Relaxed structures: I4/mmm In(001) on I4/mcm Fe2B(001)

5 cells of In(001) on 2 of Fe2B(001), with [2-10] along [1-10]; the film is strained by −2.8% and −2.8% in the plane and +6.2% along its normal. The learned potential PET-MAD placed the film on the substrate, for up to three pairs of terminations. DFT then relaxed up to 6 Å on each side of the interface, with the rest of the substrate held and the rest of the film rigid, and the same atoms of each slab alone.

The interface (B24Fe48In25), relaxed in r2SCAN+rVV10:
97
Lattice="5.0809 5.0809 0 -5.0809 5.0809 0 0 0 38.4" pbc="T T F"
B 0 0 7.326
B 0 5.081 7.326
Fe 0.849 1.692 8.382
Fe -0.849 3.389 8.382
Fe -3.389 4.232 8.382
Fe 1.692 4.232 8.382
Fe -1.692 5.93 8.382
Fe 3.389 5.93 8.382
Fe 0.849 6.773 8.382
Fe -0.849 8.47 8.382
B 0 0 9.438
B -2.54 2.54 9.438
B 2.54 2.541 9.438
B 0 5.081 9.438
Fe -0.849 1.692 10.495
Fe 0.849 3.389 10.495
Fe -1.692 4.232 10.495
Fe 3.389 4.232 10.495
Fe -3.389 5.93 10.495
Fe 1.692 5.93 10.495
Fe -0.849 6.773 10.495
Fe 0.849 8.47 10.495
B 0 0 11.551
B -2.54 2.54 11.551
B 2.54 2.541 11.551
B 0 5.081 11.551
Fe 0.849 1.692 12.608
Fe -0.849 3.389 12.608
Fe -3.389 4.232 12.608
Fe 1.692 4.232 12.608
Fe -1.692 5.93 12.608
Fe 3.389 5.93 12.608
Fe 0.849 6.773 12.608
Fe -0.849 8.47 12.608
B 0 0 13.664
B -2.54 2.54 13.664
B 2.54 2.541 13.664
B 0 5.081 13.664
Fe -0.84 1.692 14.716
Fe 0.841 3.391 14.718
Fe -1.691 4.24 14.718
Fe 3.388 4.242 14.716
Fe -3.39 5.921 14.716
Fe 1.69 5.923 14.719
Fe -0.843 6.772 14.718
Fe 0.838 8.47 14.716
B -2.542 2.542 15.738
B 2.539 2.541 15.738
B -0.002 0.001 15.797
B -0.002 5.082 15.797
Fe 0.855 1.702 16.82
Fe -0.857 3.375 16.825
Fe -3.383 4.226 16.82
Fe 1.706 4.228 16.825
Fe -1.709 5.937 16.825
Fe 3.379 5.94 16.821
Fe 0.853 6.79 16.826
Fe -0.859 8.463 16.821
B -0.002 5.083 17.767
B 5.078 5.083 17.793
B -2.543 2.543 17.873
B 2.538 2.542 17.873
Fe -0.853 1.612 18.967
Fe 0.843 3.472 18.954
Fe -1.613 4.237 18.955
Fe 3.467 4.233 18.967
Fe -3.475 5.934 18.967
Fe 1.608 5.929 18.956
Fe -0.85 6.693 18.956
Fe 0.848 8.554 18.967
B 2.537 2.543 19.677
B 2.537 7.624 19.677
In -0.006 5.087 21.147
In 0.711 2.081 21.365
In -3.013 4.367 21.36
In 2.999 5.804 21.366
In -0.724 8.092 21.36
In -1.153 3.118 23.82
In 1.896 4.022 23.824
In -2.057 6.182 23.832
In 1.007 7.069 23.838
In 5.005 5.092 24.036
In 0.96 2.054 26.671
In -3.105 4.087 26.671
In -0.056 5.103 26.671
In 2.992 6.119 26.671
In -1.073 8.151 26.671
In -1.08 3.068 29.13
In 1.968 4.084 29.13
In 5.017 5.1 29.13
In -2.097 6.116 29.13
In 0.952 7.133 29.13
In 0.954 2.051 31.588
In -3.11 4.084 31.588
In -0.062 5.1 31.588
In 2.987 6.116 31.588
In -1.078 8.149 31.588

The strained slab of I4/mmm In(001) alone (In25), relaxed in r2SCAN+rVV10:
25
Lattice="5.0809 5.0809 0 -5.0809 5.0809 0 0 0 23.04" pbc="T T F"
In 0.946 2.043 6.394
In -3.118 4.074 6.395
In -0.071 5.091 6.401
In 2.977 6.107 6.393
In -1.088 8.138 6.394
In -1.086 3.054 8.919
In 1.963 4.072 8.918
In 5.011 5.088 8.913
In -2.104 6.104 8.919
In 0.947 7.121 8.919
In 0.941 2.06 11.516
In -3.124 4.092 11.516
In -0.075 5.108 11.516
In 2.973 6.125 11.516
In -1.091 8.157 11.516
In -1.099 3.073 13.974
In 1.949 4.09 13.974
In 4.998 5.106 13.974
In -2.115 6.122 13.974
In 0.933 7.138 13.974
In 0.936 2.057 16.433
In -3.129 4.089 16.433
In -0.081 5.106 16.433
In 2.968 6.122 16.433
In -1.097 8.154 16.433

The interface (B24Fe48In25), relaxed in r2SCAN+rVV10:
97
Lattice="5.0809 5.0809 0 -5.0809 5.0809 0 0 0 38.4" pbc="T T F"
B 0 0 7.364
B -2.54 2.54 7.364
B 2.54 2.54 7.364
B 0 5.081 7.364
Fe 0.849 1.692 8.421
Fe -0.849 3.389 8.421
Fe -3.389 4.232 8.421
Fe 1.692 4.232 8.421
Fe -1.692 5.93 8.421
Fe 3.389 5.93 8.421
Fe 0.849 6.773 8.421
Fe -0.849 8.47 8.421
B 0 0 9.477
B -2.54 2.54 9.477
B 2.54 2.541 9.477
B 0 5.081 9.477
Fe -0.849 1.692 10.534
Fe 0.849 3.389 10.534
Fe -1.692 4.232 10.534
Fe 3.389 4.232 10.534
Fe -3.389 5.93 10.534
Fe 1.692 5.93 10.534
Fe -0.849 6.773 10.534
Fe 0.849 8.47 10.534
B 0 0 11.59
B -2.54 2.54 11.59
B 2.54 2.541 11.59
B 0 5.081 11.59
Fe 0.849 1.692 12.647
Fe -0.849 3.389 12.647
Fe -3.389 4.232 12.647
Fe 1.692 4.232 12.647
Fe -1.692 5.93 12.647
Fe 3.389 5.93 12.647
Fe 0.849 6.773 12.647
Fe -0.849 8.47 12.647
B 0 0 13.703
B -2.54 2.54 13.703
B 2.54 2.541 13.703
B 0 5.081 13.703
Fe -0.844 1.69 14.762
Fe 0.843 3.388 14.763
Fe -1.69 4.237 14.762
Fe 3.388 4.238 14.763
Fe -3.388 5.923 14.763
Fe 1.69 5.925 14.762
Fe -0.843 6.774 14.763
Fe 0.844 8.472 14.762
B 0 0 15.84
B -2.54 2.541 15.796
B 2.541 2.54 15.808
B 0 5.081 15.84
Fe 0.85 1.695 16.868
Fe -0.864 3.382 16.881
Fe -3.382 4.217 16.881
Fe 1.695 4.231 16.868
Fe -1.695 5.931 16.868
Fe 3.382 5.945 16.881
Fe 0.864 6.78 16.881
Fe -0.85 8.467 16.868
B 0 0.001 17.874
B 0 5.081 17.874
B -2.54 7.621 17.893
B -2.541 2.541 17.958
Fe -0.878 1.613 19.008
Fe 0.879 3.442 18.962
Fe -1.611 4.203 19.007
Fe 3.443 4.203 18.962
Fe -3.443 5.959 18.962
Fe 1.612 5.958 19.008
Fe -0.877 6.719 18.962
Fe 0.876 8.551 19.007
In 2.54 2.54 21.135
In -0.447 3.26 21.391
In -3.262 4.635 21.389
In 3.26 5.527 21.392
In 0.445 6.901 21.391
In 0.548 1.443 23.873
In 1.433 4.496 23.865
In -1.477 5.649 23.875
In -0.604 8.695 23.87
In 2.512 7.617 23.99
In 2.484 2.58 26.759
In -0.564 3.597 26.759
In -3.613 4.613 26.759
In 3.501 5.629 26.759
In 0.452 6.645 26.759
In 0.449 1.556 29.217
In 1.466 4.605 29.217
In -1.583 5.621 29.217
In 2.482 7.653 29.217
In -0.567 8.67 29.217
In 2.482 2.575 31.675
In -0.567 3.591 31.675
In -3.616 4.607 31.675
In 3.498 5.624 31.675
In 0.449 6.64 31.675

The interface (B24Fe48In25), relaxed in r2SCAN+rVV10:
97
Lattice="5.0809 5.0809 0 -5.0809 5.0809 0 0 0 38.4" pbc="T T F"
Fe -0.849 1.692 7.648
Fe 0.849 3.389 7.648
Fe -1.692 4.232 7.648
Fe 3.389 4.232 7.648
Fe -3.389 5.93 7.648
Fe 1.692 5.93 7.648
Fe -0.849 6.773 7.648
Fe 0.849 8.47 7.648
B 0 0 8.705
B -2.54 2.54 8.705
B 2.54 2.54 8.705
B 0 5.081 8.705
Fe 0.849 1.692 9.761
Fe -0.849 3.389 9.761
Fe -3.389 4.232 9.761
Fe 1.692 4.232 9.761
Fe -1.692 5.93 9.761
Fe 3.389 5.93 9.761
Fe 0.849 6.773 9.761
Fe -0.849 8.47 9.761
B 0 0 10.818
B -2.54 2.54 10.818
B 2.54 2.541 10.818
B 0 5.081 10.818
Fe -0.849 1.692 11.874
Fe 0.849 3.389 11.874
Fe -1.692 4.232 11.874
Fe 3.389 4.232 11.874
Fe -3.389 5.93 11.874
Fe 1.692 5.93 11.874
Fe -0.849 6.773 11.874
Fe 0.849 8.47 11.874
B 0 0 12.931
B -2.54 2.54 12.931
B 2.54 2.541 12.931
B 0 5.081 12.931
Fe 0.849 1.692 13.987
Fe -0.849 3.389 13.987
Fe -3.389 4.232 13.987
Fe 1.692 4.232 13.987
Fe -1.692 5.93 13.987
Fe 3.389 5.93 13.987
Fe 0.849 6.773 13.987
Fe -0.849 8.47 13.987
B 0 0 15.034
B -2.54 2.54 15.031
B 2.539 2.543 15.031
B -0.001 5.083 15.027
Fe -0.851 1.692 16.1
Fe 0.846 3.392 16.096
Fe -1.69 4.231 16.096
Fe 3.385 4.236 16.099
Fe -3.388 5.931 16.098
Fe 1.69 5.932 16.099
Fe -0.853 6.774 16.097
Fe 0.846 8.467 16.096
B 2.54 2.545 17.118
B -0.001 5.085 17.115
B 5.079 5.081 17.111
B 2.538 7.622 17.119
Fe 0.857 1.686 18.213
Fe -0.855 3.391 18.227
Fe -3.395 4.232 18.211
Fe 1.693 4.24 18.226
Fe -1.696 5.928 18.235
Fe 3.407 5.949 18.234
Fe 0.839 6.782 18.233
Fe -0.857 8.487 18.218
B 2.543 2.546 18.979
B -2.552 2.558 18.984
B -5.069 5.074 18.956
B -0.009 5.084 18.979
In 0.725 3.054 20.639
In 2.004 5.87 20.648
In -2.178 4.422 20.675
In -0.741 7.269 20.662
In -0.127 0.131 21.311
In -1.217 2.669 23.253
In -0.253 5.624 23.251
In -3.188 6.703 23.338
In 2.713 4.679 23.482
In 0.812 8.567 23.616
In -0.209 0.359 26.146
In 0.807 3.408 26.146
In -2.241 4.424 26.146
In 1.824 6.457 26.146
In -1.225 7.473 26.146
In -1.228 2.384 28.605
In 2.837 4.416 28.605
In -0.211 5.432 28.605
In -3.26 6.449 28.605
In 0.805 8.481 28.605
In -0.212 0.354 31.063
In 0.805 3.402 31.063
In -2.244 4.419 31.063
In 1.821 6.451 31.063
In -1.228 7.467 31.063
